Relaxed surfaces of MoKSn6Ge24Te32 (R3m)

Miller indices refer to the conventional cell with roughly a = 17.0 Å, c = 21.9 Å. A slab's termination, or an adsorbate's site, needn't be the most stable one. Unless it was free, the lattice is the bulk crystal's, which may come from another functional.

A (10-11) slab (24 Ge, 1 K, 1 Mo, 6 Sn and 32 Te atoms, net moment 3 μB), relaxed in r2SCAN+rVV10 with the first 32 atoms held:
64
Lattice="12.2397 0 0 -0.5088 12.2292 0 0 0 24.9562" pbc="T T F"
Ge 8.888 0.246 10.83
Ge 5.71 3.318 10.765
Ge 11.854 3.339 10.83
Ge 2.538 6.406 10.832
Ge 8.653 6.386 10.765
Ge 5.436 9.427 10.832
Ge 2.774 0.262 10.85
Ge 11.584 9.446 10.85
Te 5.59 0.495 11.026
Te 8.542 3.547 11.046
Te 11.469 6.624 11.026
Te 2.426 3.556 11.053
Te 5.321 6.637 11.126
Te 2.164 9.665 11.061
Te 8.279 9.658 11.053
Te 11.699 0.519 11.235
Ge 8.651 3.442 13.854
Ge 2.541 3.46 13.878
Ge 8.379 9.547 13.878
Ge 2.266 9.568 13.893
Sn 5.556 0.494 13.999
Sn 11.468 6.658 13.999
Te 2.242 0.635 14.134
Te 8.739 0.614 14.114
Mo 11.629 0.586 14.087
Te 11.481 3.472 14.114
Te 5.34 3.626 14.119
Sn 5.325 6.633 14.078
Te 2.198 6.747 14.119
Te 8.33 6.743 14.119
Te 5.081 9.753 14.119
Te 11.19 9.963 14.134
K 5.401 6.56 6.502
Sn 5.742 0.375 8.039
Te 5.472 3.537 8.047
Sn 11.595 6.476 8.039
Te 8.424 6.615 8.047
Te 2.576 0.502 8.082
Te 8.73 0.502 8.085
Te 11.592 3.486 8.085
Te 2.368 6.626 8.071
Te 5.209 9.588 8.071
Te 11.336 9.634 8.082
Sn 11.877 0.348 8.233
Ge 2.766 3.275 8.285
Ge 8.823 3.278 8.301
Ge 8.574 9.329 8.285
Ge 2.479 9.363 8.286
Te 11.567 0.645 16.834
Te 2.261 3.716 16.826
Te 8.381 3.702 16.762
Te 1.995 9.827 16.839
Te 8.112 9.816 16.826
Ge 8.751 0.321 16.852
Ge 2.668 0.362 16.87
Ge 5.611 3.459 16.85
Ge 11.774 3.473 16.852
Ge 2.416 6.511 16.88
Ge 8.508 6.479 16.85
Ge 5.326 9.544 16.88
Ge 11.48 9.549 16.87
Te 5.44 0.658 17.032
Te 11.3 6.767 17.032
Te 5.158 6.793 17.18

A (11-20) slab (48 Ge, 2 K, 2 Mo, 12 Sn and 64 Te atoms, net moment 6 μB), relaxed in r2SCAN+rVV10 with the first 92 atoms held:
128
Lattice="12.2397 0 0 1.0176 17.6364 0 0 0 36.7516" pbc="T T F"
Ge 9.702 10.895 12.046
Te 6.391 2.35 12.056
Ge 3.586 10.834 12.081
Te 0.771 11.187 12.057
Te 1.05 15.748 12.129
Te 0.25 2.236 12.159
Sn 6.175 0.009 14.139
Mo 0.102 0.135 14.139
Te 2.992 0.174 14.139
Te 9.489 0.204 14.139
Ge 6.262 4.269 14.139
Ge 12.346 4.269 14.139
Te 3.442 4.578 14.139
Te 9.552 4.581 14.139
Sn 0.596 8.857 14.139
Te 3.625 8.958 14.139
K 6.769 9.005 14.139
Te 9.889 9.033 14.139
Ge 6.804 13.073 14.139
Ge 12.895 13.1 14.139
Te 3.961 13.393 14.139
Te 10.076 13.404 14.139
Te 0.25 2.236 16.12
Te 1.05 15.748 16.15
Te 6.391 2.35 16.223
Ge 3.586 10.834 16.198
Ge 9.702 10.895 16.232
Te 0.771 11.187 16.222
Ge 9.974 15.296 16.249
Ge 3.08 2.034 16.287
Ge 9.19 2.064 16.282
Ge 3.336 6.469 16.253
Ge 9.38 6.479 16.265
Te 6.604 6.718 16.292
Te 0.516 6.766 16.299
Te 6.919 11.265 16.284
Ge 3.861 15.271 16.253
Te 7.159 15.586 16.283
Sn 6.406 4.49 18.335
Ge 6.529 8.622 18.324
Sn 0.772 13.271 18.342
Te 3.189 0.164 18.384
Te 9.305 0.175 18.385
Sn 0.263 4.453 18.41
Te 3.401 4.597 18.382
Te 9.533 4.6 18.386
Ge 12.625 8.682 18.356
Te 3.698 8.982 18.368
Te 9.814 8.994 18.367
Sn 6.915 13.308 18.416
Te 3.91 13.415 18.37
Te 10.042 13.418 18.366
Ge 7.038 17.44 18.428
Ge 13.134 17.5 18.395
Ge 9.193 2.077 20.519
Te 0.262 2.369 20.53
Te 6.41 2.447 20.468
Ge 3.352 6.452 20.499
Ge 9.465 6.478 20.503
Te 6.65 6.768 20.468
Ge 3.589 10.852 20.465
Ge 9.699 10.882 20.47
Te 6.899 11.168 20.529
Ge 3.845 15.287 20.499
Ge 9.888 15.297 20.487
Te 7.113 15.536 20.46
Te 1.025 15.584 20.453
Ge 3.077 2.016 20.554
Te 0.541 6.93 20.602
Te 0.759 11.054 20.632
Sn 0.088 0.039 22.612
Te 3.116 0.14 22.612
K 6.26 0.187 22.612
Te 9.38 0.215 22.612
Ge 6.295 4.255 22.612
Ge 12.386 4.282 22.612
Te 3.452 4.575 22.612
Te 9.567 4.586 22.612
Sn 6.684 8.827 22.612
Mo 0.611 8.954 22.612
Te 3.501 8.993 22.612
Te 9.998 9.022 22.612
Ge 6.771 13.087 22.612
Ge 12.855 13.087 22.612
Te 3.95 13.397 22.612
Te 10.06 13.399 22.612
Te 0.541 6.93 24.623
Te 0.759 11.054 24.593
Ge 3.077 2.016 24.671
Ge 9.193 2.077 24.705
Te 0.262 2.369 24.695
Te 6.899 11.168 24.696
Te 7.277 16.006 7.761
Te 1.132 15.895 7.859
Ge 3.858 15.805 8.207
Ge 9.962 15.828 8.151
Sn 7.014 13.616 9.639
Te 4.039 13.637 9.932
Te 10.174 13.65 9.891
Sn 0.881 13.722 9.868
Te 3.186 0.222 10.005
Te 9.296 0.221 9.99
Ge 6.973 17.577 9.997
Ge 13.057 17.583 10.007
Te 7.048 11.413 11.923
Te 7.173 15.524 11.924
Ge 3.929 15.471 11.975
Ge 10.046 15.479 11.956
Ge 2.985 2.185 12.281
Ge 9.078 2.208 12.258
Ge 3.494 11.003 24.47
Ge 9.587 11.026 24.493
Te 6.539 2.595 24.829
Ge 3.42 6.653 24.776
Te 6.665 6.706 24.827
Ge 9.537 6.661 24.796
Ge 12.548 8.765 26.745
Te 3.694 9.04 26.747
Te 3.531 4.819 26.819
Ge 6.464 8.758 26.755
Te 9.805 9.04 26.762
Te 9.665 4.831 26.861
Sn 0.372 4.903 26.884
Sn 6.505 4.798 27.112
Ge 3.349 6.986 28.544
Ge 9.454 7.01 28.6
Te 0.623 7.077 28.892
Te 6.769 7.188 28.991

A (10-11) slab (24 Ge, 1 K, 1 Mo, 6 Sn and 32 Te atoms, net moment 3 μB), relaxed in r2SCAN+rVV10 with the first 32 atoms held:
64
Lattice="12.2397 0 0 -0.5088 12.2292 0 0 0 25.0472" pbc="T T F"
Ge 8.651 3.442 10.869
Ge 2.541 3.46 10.893
Ge 8.379 9.547 10.893
Ge 2.266 9.568 10.908
Sn 5.556 0.494 11.015
Sn 11.468 6.658 11.015
Te 2.242 0.635 11.15
Te 8.739 0.614 11.129
Mo 11.629 0.586 11.102
Te 11.481 3.472 11.129
Te 5.34 3.626 11.134
Sn 5.325 6.633 11.094
Te 2.198 6.747 11.134
Te 8.33 6.743 11.134
Te 5.081 9.753 11.134
Te 11.19 9.963 11.15
Ge 2.541 0.492 13.983
Ge 8.651 0.467 13.966
Te 11.481 0.728 13.986
Ge 5.468 3.566 13.966
Ge 11.624 3.566 13.966
Ge 2.351 6.633 13.965
Ge 8.395 6.617 13.966
Ge 5.202 9.604 13.965
Ge 11.345 9.67 13.983
Te 5.34 0.739 14.139
Te 5.127 6.823 14.111
Te 11.215 6.863 14.139
Te 2.179 3.792 14.183
Te 8.289 3.789 14.181
Te 1.917 9.902 14.192
Te 8.033 9.894 14.183
Te 5.376 0.703 8
Te 5.124 6.826 7.959
Te 11.252 6.829 8
Te 2.266 3.706 8.127
Te 8.38 3.702 8.138
Te 1.993 9.829 8.134
Te 8.122 9.812 8.127
Ge 2.64 0.392 8.34
Ge 8.79 0.352 8.347
Te 11.572 0.64 8.32
Ge 11.744 3.432 8.347
Ge 5.571 3.466 8.334
Ge 2.414 6.539 8.308
Ge 8.5 6.519 8.334
Ge 5.298 9.545 8.308
Ge 11.449 9.575 8.34
Te 8.467 0.759 16.782
Te 11.325 3.738 16.782
Te 5.217 3.765 16.818
Te 2.093 6.868 16.838
Te 8.186 6.86 16.818
Te 4.956 9.852 16.838
Te 2.327 0.746 16.865
Ge 2.528 3.511 16.894
Ge 8.566 3.524 16.87
Ge 2.236 9.596 16.902
Ge 8.328 9.558 16.894
Te 11.082 9.873 16.865
Sn 11.643 0.572 17.054
Sn 5.503 0.627 17.159
Sn 11.333 6.705 17.159
K 5.163 6.788 18.373

A (0001) slab (48 Ge, 2 K, 2 Mo, 12 Sn and 64 Te atoms, net moment 6 μB), relaxed in r2SCAN+rVV10 with the first 48 atoms held:
128
Lattice="16.946 0 0 -8.473 14.6757 0 0 0 30.0623" pbc="T T F"
Te 6.492 3.748 13.354
Te 10.454 3.748 13.354
Te 8.473 7.179 13.354
Te 0 7.299 13.401
Te -2.152 11.026 13.401
Te 2.152 11.026 13.401
Te 0 0 13.477
Te -2.082 3.678 13.468
Te 2.082 3.678 13.468
Te -4.228 7.343 13.464
Te 4.228 7.343 13.464
Te -6.329 11.033 13.468
Te 6.329 11.033 13.468
Te -4.246 14.64 13.468
Te 4.246 14.64 13.468
Te 0 14.666 13.464
Ge 0 2.436 14.928
Ge 8.473 2.412 14.893
Ge -2.059 6.141 14.877
Ge 2.059 6.141 14.877
Ge 6.326 6.132 14.893
Ge 10.62 6.132 14.893
Ge -4.184 9.822 14.877
Ge 4.184 9.822 14.877
Ge -2.126 13.388 14.877
Ge 2.126 13.388 14.877
Ge -6.363 13.458 14.928
Ge 6.363 13.458 14.928
Sn 4.203 2.426 15.135
Sn 12.743 2.426 15.135
Sn 8.473 9.823 15.135
K 0 9.784 15.328
Te 6.314 1.239 17.135
Te 10.632 1.239 17.135
Te 4.23 4.848 17.135
Te 12.716 4.848 17.135
Te 0 4.902 17.148
Te 8.473 4.892 17.145
Te 6.39 8.588 17.135
Te 10.556 8.588 17.135
Te -4.227 12.224 17.148
Te 4.227 12.224 17.148
Te -2.145 8.545 17.225
Te 2.145 8.545 17.225
Te 0 12.26 17.225
Te 2.01 1.161 17.281
Te 14.936 1.161 17.281
Te 8.473 12.355 17.281
K 0 0 7.337
Sn 8.473 0.216 8.314
Sn 4.424 7.23 8.314
Sn 12.522 7.23 8.314
Te 0 2.375 9.754
Te 4.229 2.442 9.84
Te 12.717 2.442 9.84
Te -2.2 6.114 9.779
Te 2.2 6.114 9.779
Te -4.278 9.713 9.779
Te 4.278 9.713 9.779
Te 0 9.784 9.836
Te 8.473 9.792 9.84
Te -6.416 13.488 9.754
Te -2.078 13.524 9.779
Te 2.078 13.524 9.779
Te 6.416 13.488 9.754
Te 8.473 2.609 10.046
Te 6.496 6.034 10.046
Te 10.45 6.034 10.046
Ge 2.065 1.192 11.197
Ge 14.881 1.192 11.197
Ge 8.473 12.291 11.197
Ge 6.27 1.258 11.302
Ge 10.676 1.258 11.302
Ge 4.225 4.801 11.302
Ge 12.721 4.801 11.302
Ge -2.076 8.585 11.275
Ge 2.076 8.585 11.275
Ge 6.428 8.616 11.302
Ge 10.518 8.616 11.302
Ge 0 12.181 11.275
Sn 0 4.796 11.521
Sn -4.319 12.277 11.521
Sn 4.319 12.277 11.521
Mo 8.473 4.892 11.726
Ge -2.129 3.715 18.548
Ge 2.129 3.715 18.548
Ge -6.32 10.974 18.548
Ge 6.32 10.974 18.548
Ge -4.191 14.662 18.548
Ge 4.191 14.662 18.548
Ge 6.352 3.667 18.561
Ge 10.594 3.667 18.561
Ge 8.473 7.341 18.561
Ge 0 7.371 18.575
Ge -2.09 10.99 18.575
Ge 2.09 10.99 18.575
Mo 0 0 18.963
Sn 8.473 0.015 19.063
Sn 4.249 7.33 19.063
Sn 12.697 7.33 19.063
Te 0 2.295 20.591
Te -6.485 13.528 20.591
Te 6.485 13.528 20.591
Te 4.221 2.437 20.721
Te 12.725 2.437 20.721
Te 0 9.784 20.728
Te 8.473 9.801 20.721
Te 8.473 2.538 20.929
Te -2.085 6.078 20.863
Te 2.085 6.078 20.863
Te 6.435 6.069 20.929
Te 10.511 6.069 20.929
Te -4.252 9.831 20.863
Te 4.252 9.831 20.863
Te -2.167 13.442 20.863
Te 2.167 13.442 20.863
Ge 2.075 1.198 22.074
Ge 14.871 1.198 22.074
Ge -2.15 8.542 22.138
Ge 2.15 8.542 22.138
Ge 0 12.267 22.138
Ge 8.473 12.279 22.074
Ge 6.382 1.218 22.161
Ge 10.564 1.218 22.161
Ge 4.246 4.918 22.161
Ge 12.7 4.918 22.161
Ge 6.337 8.54 22.161
Ge 10.609 8.54 22.161

A (10-14) slab (48 Ge, 2 K, 2 Mo, 12 Sn and 64 Te atoms, net moment 6 μB), relaxed in r2SCAN+rVV10 with the first 48 atoms held:
128
Lattice="16.946 0 0 0 20.904 0 0 0 28.0866" pbc="T T F"
Ge 6.347 1.027 12.519
Ge 10.599 1.027 12.519
Ge 2.11 0.98 12.59
Ge 14.836 0.98 12.59
Ge 2.114 11.429 12.577
Ge 6.36 11.407 12.582
Ge 10.587 11.407 12.582
Ge 14.832 11.429 12.577
Te 2.083 6.314 12.943
Te 14.863 6.314 12.943
Te 6.492 16.681 12.865
Te 10.454 16.681 12.865
Te 2.082 16.787 12.946
Te 14.864 16.787 12.946
Te 6.328 6.386 13.012
Te 10.618 6.386 13.012
Ge 8.473 18.473 13.835
Ge 0 8.002 13.865
Ge 8.473 7.973 13.885
Ge 0 18.463 13.876
Sn 4.196 8.112 14.105
Sn 12.75 8.112 14.105
Te 8.473 13.47 14.071
Sn 4.203 18.545 14.066
Sn 12.743 18.545 14.066
Te 4.246 2.915 14.235
Te 12.7 2.915 14.235
Te 0 13.374 14.157
Te 4.228 13.355 14.232
Te 12.718 13.355 14.232
Te 8.473 2.908 14.319
Te 0 2.84 14.405
Ge 2.059 14.978 15.132
Ge 6.326 14.991 15.143
Ge 10.62 14.991 15.143
Ge 14.887 14.978 15.132
Ge 2.142 4.57 15.152
Ge 6.38 4.58 15.161
Ge 10.566 4.58 15.161
Ge 14.804 4.57 15.152
Te 2.152 9.885 15.469
Te 6.329 9.902 15.534
Te 10.617 9.902 15.534
Te 14.794 9.885 15.469
Te 6.314 20.36 15.521
Te 10.632 20.36 15.521
Te 2.01 20.485 15.63
Te 14.936 20.485 15.63
Te 6.455 19.744 7.887
Te 10.491 19.744 7.887
Te 2.031 19.814 7.879
Te 14.915 19.814 7.879
Sn 4.276 0.639 8.792
Sn 12.67 0.639 8.792
Ge 0 0.379 8.922
Ge 8.473 0.35 8.934
Te 0 16.557 8.978
Te 4.23 16.454 9.12
Te 12.717 16.454 9.12
Te 8.473 16.432 9.283
Ge 2.093 18.048 9.998
Ge 6.314 18.048 10.033
Ge 10.632 18.048 10.033
Ge 14.853 18.048 9.998
Te 2.254 13.041 10.346
Te 14.692 13.041 10.346
K 8.473 5.614 10.372
Te 2.177 2.725 10.49
Te 14.769 2.725 10.49
Te 6.337 2.821 10.511
Te 10.609 2.821 10.511
Te 6.475 13.25 10.523
Te 10.471 13.25 10.523
Sn 0 14.749 11.302
Ge 4.223 14.734 11.3
Ge 12.723 14.734 11.3
Mo 8.473 14.884 11.548
Te 4.237 20.321 11.533
Te 12.709 20.321 11.533
Te 0 20.264 11.597
Te 8.473 20.295 11.575
Ge 4.288 4.108 11.675
Ge 12.658 4.108 11.675
Sn 0 4.283 11.665
Te 8.473 9.729 11.734
Te 0 9.752 11.723
Te 4.25 9.823 11.712
Te 12.696 9.823 11.712
Ge 4.187 11.55 16.379
Ge 12.759 11.55 16.379
Sn 8.473 11.747 16.493
Ge 4.259 0.95 16.643
Ge 12.687 0.95 16.643
Sn 8.473 1.126 16.71
Mo 0 1.198 16.727
Te 0 16.969 16.707
Te 8.473 17.045 16.659
Te 0 6.54 16.763
Te 8.473 6.528 16.785
Te 4.255 16.971 16.765
Te 12.691 16.971 16.765
Te 4.27 6.527 16.871
Te 12.676 6.527 16.871
K 0 12.108 17.308
Ge 2.126 8.209 17.648
Ge 14.82 8.209 17.648
Ge 2.1 18.51 17.612
Ge 14.846 18.51 17.612
Ge 6.39 18.56 17.626
Ge 10.556 18.56 17.626
Ge 6.399 8.167 17.733
Ge 10.547 8.167 17.733
Te 1.962 3.059 17.932
Te 14.984 3.059 17.932
Te 6.402 3.174 18.094
Te 10.544 3.174 18.094
Ge 0 4.762 18.942
Ge 8.473 4.819 19.006
Te 0 20.725 19.143
Sn 4.167 4.738 19.193
Sn 12.779 4.738 19.193
Te 4.23 20.717 19.304
Te 12.716 20.717 19.304
Te 8.473 20.657 19.591
Ge 2.109 1.36 20.15
Ge 14.837 1.36 20.15
Ge 6.352 1.378 20.285
Ge 10.594 1.378 20.285
